Relaxed structures from a DFT study of N2H4 adsorbed on Cu(111)

They can include metastable forms and reference structures, such as a clean host or a free molecule. Learned potentials proposed many of the starting structures, and made any amorphous part.

A slab (Cu64H4N2), relaxed in rev-vdW-DF2 with the first 32 atoms held:
70
Lattice="10.2041 0 0 -5.102 8.837 0 0 0 22.5" pbc="T T F"
Cu 1.276 0.736 6
Cu 3.826 0.736 6
Cu 6.378 0.736 6
Cu 8.929 0.736 6
Cu 0 2.946 6
Cu 2.551 2.946 6
Cu 5.102 2.946 6
Cu 7.653 2.946 6
Cu -1.276 5.155 6
Cu 1.275 5.155 6
Cu 3.826 5.155 6
Cu 6.378 5.155 6
Cu -2.551 7.364 6
Cu 0 7.364 6
Cu 2.551 7.364 6
Cu 5.102 7.364 6
Cu 0 0 8.083
Cu 2.551 0 8.083
Cu 5.102 0 8.083
Cu 7.653 0 8.083
Cu -1.276 2.209 8.083
Cu 1.275 2.209 8.083
Cu 3.826 2.209 8.083
Cu 6.378 2.209 8.083
Cu -2.551 4.418 8.083
Cu 0 4.418 8.083
Cu 2.551 4.418 8.083
Cu 5.102 4.418 8.083
Cu -3.827 6.628 8.083
Cu -1.276 6.628 8.083
Cu 1.276 6.628 8.083
Cu 3.826 6.628 8.083
Cu 2.518 1.484 10.131
Cu 7.62 1.49 10.148
Cu -1.311 3.703 10.144
Cu 1.234 3.707 10.13
Cu -2.573 5.917 10.124
Cu -0.032 5.915 10.143
Cu -3.858 8.118 10.143
Cu -1.305 8.118 10.141
Cu 1.241 8.119 10.139
Cu 3.79 8.118 10.146
Cu -0.035 1.491 10.151
Cu 5.068 1.51 10.173
Cu 3.805 3.708 10.196
Cu 6.33 3.69 10.163
Cu 2.531 5.9 10.176
Cu 5.052 5.902 10.163
Cu 2.448 2.938 12.14
Cu 6.388 5.2 12.138
Cu 3.77 0.741 12.188
Cu 6.347 0.742 12.208
Cu 1.228 0.751 12.219
Cu 8.888 0.758 12.218
Cu -0.053 2.967 12.219
Cu 7.634 2.964 12.203
Cu -1.312 5.18 12.214
Cu 1.208 5.172 12.202
Cu -2.589 7.389 12.215
Cu -0.042 7.387 12.211
Cu 2.499 7.404 12.208
Cu 5.067 7.405 12.19
Cu 5.093 2.94 12.304
Cu 3.752 5.204 12.304
H 3.716 2.832 14.445
N 4.593 3.365 14.379
N 4.243 4.775 14.381
H 5.119 5.309 14.454
H 5.192 3.113 15.177
H 3.64 5.023 15.178

A slab (Cu64H4N2), relaxed in rev-vdW-DF2 with the first 32 atoms held:
70
Lattice="10.2041 0 0 -5.102 8.837 0 0 0 22.5" pbc="T T F"
Cu 1.276 0.736 6
Cu 3.826 0.736 6
Cu 6.378 0.736 6
Cu 8.929 0.736 6
Cu 0 2.946 6
Cu 2.551 2.946 6
Cu 5.102 2.946 6
Cu 7.653 2.946 6
Cu -1.276 5.155 6
Cu 1.275 5.155 6
Cu 3.826 5.155 6
Cu 6.378 5.155 6
Cu -2.551 7.364 6
Cu 0 7.364 6
Cu 2.551 7.364 6
Cu 5.102 7.364 6
Cu 0 0 8.083
Cu 2.551 0 8.083
Cu 5.102 0 8.083
Cu 7.653 0 8.083
Cu -1.276 2.209 8.083
Cu 1.275 2.209 8.083
Cu 3.826 2.209 8.083
Cu 6.378 2.209 8.083
Cu -2.551 4.418 8.083
Cu 0 4.418 8.083
Cu 2.551 4.418 8.083
Cu 5.102 4.418 8.083
Cu -3.827 6.628 8.083
Cu -1.276 6.628 8.083
Cu 1.276 6.628 8.083
Cu 3.826 6.628 8.083
Cu -0.034 1.491 10.149
Cu 5.07 1.488 10.142
Cu 7.619 1.488 10.139
Cu -1.307 3.7 10.14
Cu 1.243 3.702 10.149
Cu 3.793 3.701 10.143
Cu -0.031 5.913 10.14
Cu 2.517 5.913 10.141
Cu -3.86 8.118 10.145
Cu -1.306 8.119 10.143
Cu 1.242 8.12 10.149
Cu 3.791 8.118 10.141
Cu 2.518 1.492 10.152
Cu 6.342 3.723 10.181
Cu -2.604 5.901 10.178
Cu 5.086 5.901 10.177
Cu 1.235 0.762 12.215
Cu 3.787 0.757 12.217
Cu 6.338 0.758 12.212
Cu 8.887 0.757 12.214
Cu 5.046 2.947 12.186
Cu 7.63 2.944 12.18
Cu -0.036 2.967 12.212
Cu 2.507 2.967 12.216
Cu -1.288 5.175 12.182
Cu 1.235 5.179 12.215
Cu 3.76 5.173 12.185
Cu -2.581 7.408 12.187
Cu -0.039 7.387 12.212
Cu 2.509 7.388 12.208
Cu 5.052 7.411 12.19
Cu 6.334 5.181 12.372
N 6.317 5.185 14.459
H 6.763 3.27 14.814
H -2.157 4.253 14.825
H 5.353 5.104 14.801
H 6.646 6.093 14.808
N 7.088 4.172 15.194

A slab (Cu64H4N2), relaxed in rev-vdW-DF2 with the first 32 atoms held:
70
Lattice="10.2041 0 0 -5.102 8.837 0 0 0 22.5" pbc="T T F"
Cu 1.276 0.736 6
Cu 3.826 0.736 6
Cu 6.378 0.736 6
Cu 8.929 0.736 6
Cu 0 2.946 6
Cu 2.551 2.946 6
Cu 5.102 2.946 6
Cu 7.653 2.946 6
Cu -1.276 5.155 6
Cu 1.275 5.155 6
Cu 3.826 5.155 6
Cu 6.378 5.155 6
Cu -2.551 7.364 6
Cu 0 7.364 6
Cu 2.551 7.364 6
Cu 5.102 7.364 6
Cu 0 0 8.083
Cu 2.551 0 8.083
Cu 5.102 0 8.083
Cu 7.653 0 8.083
Cu -1.276 2.209 8.083
Cu 1.275 2.209 8.083
Cu 3.826 2.209 8.083
Cu 6.378 2.209 8.083
Cu -2.551 4.418 8.083
Cu 0 4.418 8.083
Cu 2.551 4.418 8.083
Cu 5.102 4.418 8.083
Cu -3.827 6.628 8.083
Cu -1.276 6.628 8.083
Cu 1.276 6.628 8.083
Cu 3.826 6.628 8.083
Cu -0.033 1.492 10.143
Cu 2.522 1.492 10.141
Cu 5.069 1.492 10.149
Cu 7.617 1.491 10.14
Cu -1.31 3.7 10.149
Cu 3.794 3.698 10.142
Cu 6.343 3.698 10.138
Cu -2.583 5.91 10.139
Cu -0.034 5.911 10.149
Cu 2.518 5.911 10.146
Cu -1.307 8.122 10.139
Cu 1.242 8.122 10.142
Cu 1.242 3.701 10.152
Cu 5.067 5.931 10.181
Cu -3.878 8.111 10.176
Cu 3.81 8.109 10.18
Cu 1.245 0.782 12.183
Cu 3.788 0.759 12.21
Cu 6.336 0.76 12.209
Cu 8.879 0.785 12.185
Cu -0.042 2.972 12.215
Cu 2.512 2.966 12.214
Cu 5.064 2.967 12.211
Cu 7.611 2.967 12.214
Cu -1.313 5.176 12.212
Cu 1.229 5.175 12.212
Cu 3.77 5.157 12.188
Cu 6.356 5.154 12.181
Cu -2.564 7.383 12.182
Cu -0.041 7.389 12.213
Cu 2.486 7.383 12.192
Cu 5.059 7.383 12.364
N 5.135 7.459 14.471
H 5.231 5.462 14.573
H -4.143 7.857 14.68
H 4.43 8.138 14.775
N 4.888 6.221 15.175
H 5.431 6.201 16.044

A slab (Cu64H4N2), relaxed in rev-vdW-DF2 with the first 32 atoms held:
70
Lattice="10.2041 0 0 -5.102 8.837 0 0 0 22.5" pbc="T T F"
Cu 1.276 0.736 6
Cu 3.826 0.736 6
Cu 6.378 0.736 6
Cu 8.929 0.736 6
Cu 0 2.946 6
Cu 2.551 2.946 6
Cu 5.102 2.946 6
Cu 7.653 2.946 6
Cu -1.276 5.155 6
Cu 1.275 5.155 6
Cu 3.826 5.155 6
Cu 6.378 5.155 6
Cu -2.551 7.364 6
Cu 0 7.364 6
Cu 2.551 7.364 6
Cu 5.102 7.364 6
Cu 0 0 8.083
Cu 2.551 0 8.083
Cu 5.102 0 8.083
Cu 7.653 0 8.083
Cu -1.276 2.209 8.083
Cu 1.275 2.209 8.083
Cu 3.826 2.209 8.083
Cu 6.378 2.209 8.083
Cu -2.551 4.418 8.083
Cu 0 4.418 8.083
Cu 2.551 4.418 8.083
Cu 5.102 4.418 8.083
Cu -3.827 6.628 8.083
Cu -1.276 6.628 8.083
Cu 1.276 6.628 8.083
Cu 3.826 6.628 8.083
Cu 2.519 1.48 10.131
Cu 7.619 1.489 10.146
Cu -1.308 3.703 10.141
Cu 1.237 3.704 10.129
Cu -2.573 5.916 10.124
Cu -0.032 5.915 10.141
Cu -3.858 8.117 10.147
Cu -1.305 8.118 10.144
Cu 1.241 8.118 10.139
Cu 3.792 8.119 10.149
Cu -0.035 1.491 10.152
Cu 5.067 1.51 10.177
Cu 3.805 3.708 10.196
Cu 6.33 3.692 10.162
Cu 2.531 5.901 10.173
Cu 5.05 5.904 10.165
Cu 2.454 2.929 12.14
Cu 6.383 5.211 12.138
Cu 3.77 0.74 12.201
Cu 6.348 0.74 12.208
Cu 1.226 0.751 12.22
Cu 8.887 0.759 12.218
Cu -0.05 2.968 12.221
Cu 7.635 2.964 12.19
Cu -1.313 5.178 12.215
Cu 1.209 5.171 12.19
Cu -2.586 7.389 12.216
Cu -0.041 7.385 12.211
Cu 2.499 7.404 12.209
Cu 5.068 7.406 12.204
Cu 5.07 2.924 12.305
Cu 3.777 5.219 12.305
N 4.956 3.575 14.374
H 2.998 4.049 14.438
H 5.845 4.087 14.444
N 3.888 4.561 14.374
H 4.886 2.926 15.17
H 3.955 5.205 15.175

A slab (Cu64H4N2), relaxed in rev-vdW-DF2 with the first 32 atoms held:
70
Lattice="10.2041 0 0 -5.102 8.837 0 0 0 22.5" pbc="T T F"
Cu 1.276 0.736 6
Cu 3.826 0.736 6
Cu 6.378 0.736 6
Cu 8.929 0.736 6
Cu 0 2.946 6
Cu 2.551 2.946 6
Cu 5.102 2.946 6
Cu 7.653 2.946 6
Cu -1.276 5.155 6
Cu 1.275 5.155 6
Cu 3.826 5.155 6
Cu 6.378 5.155 6
Cu -2.551 7.364 6
Cu 0 7.364 6
Cu 2.551 7.364 6
Cu 5.102 7.364 6
Cu 0 0 8.083
Cu 2.551 0 8.083
Cu 5.102 0 8.083
Cu 7.653 0 8.083
Cu -1.276 2.209 8.083
Cu 1.275 2.209 8.083
Cu 3.826 2.209 8.083
Cu 6.378 2.209 8.083
Cu -2.551 4.418 8.083
Cu 0 4.418 8.083
Cu 2.551 4.418 8.083
Cu 5.102 4.418 8.083
Cu -3.827 6.628 8.083
Cu -1.276 6.628 8.083
Cu 1.276 6.628 8.083
Cu 3.826 6.628 8.083
Cu -0.029 1.492 10.142
Cu 2.518 1.492 10.149
Cu 5.067 1.491 10.141
Cu 7.62 1.492 10.144
Cu 1.244 3.698 10.141
Cu 3.792 3.698 10.139
Cu 6.344 3.701 10.149
Cu -2.584 5.911 10.15
Cu -0.033 5.911 10.143
Cu 5.07 5.91 10.14
Cu -3.857 8.122 10.14
Cu -1.309 8.122 10.142
Cu -1.308 3.702 10.152
Cu 2.516 5.934 10.182
Cu 1.26 8.11 10.177
Cu 3.775 8.111 10.177
Cu 1.238 0.76 12.211
Cu 3.786 0.76 12.208
Cu 6.328 0.785 12.189
Cu 8.9 0.784 12.184
Cu -0.038 2.968 12.217
Cu 2.512 2.968 12.211
Cu 5.061 2.967 12.214
Cu 7.613 2.973 12.215
Cu -1.319 5.177 12.216
Cu 1.22 5.157 12.185
Cu 3.804 5.155 12.18
Cu 6.341 5.177 12.213
Cu -2.59 7.389 12.215
Cu -0.064 7.382 12.187
Cu 5.09 7.384 12.183
Cu 2.51 7.393 12.371
N 2.519 7.424 14.456
H 2.561 5.46 14.823
H 4.02 6.157 14.822
H 1.564 7.554 14.811
H 3.038 8.245 14.789
N 3.067 6.277 15.196
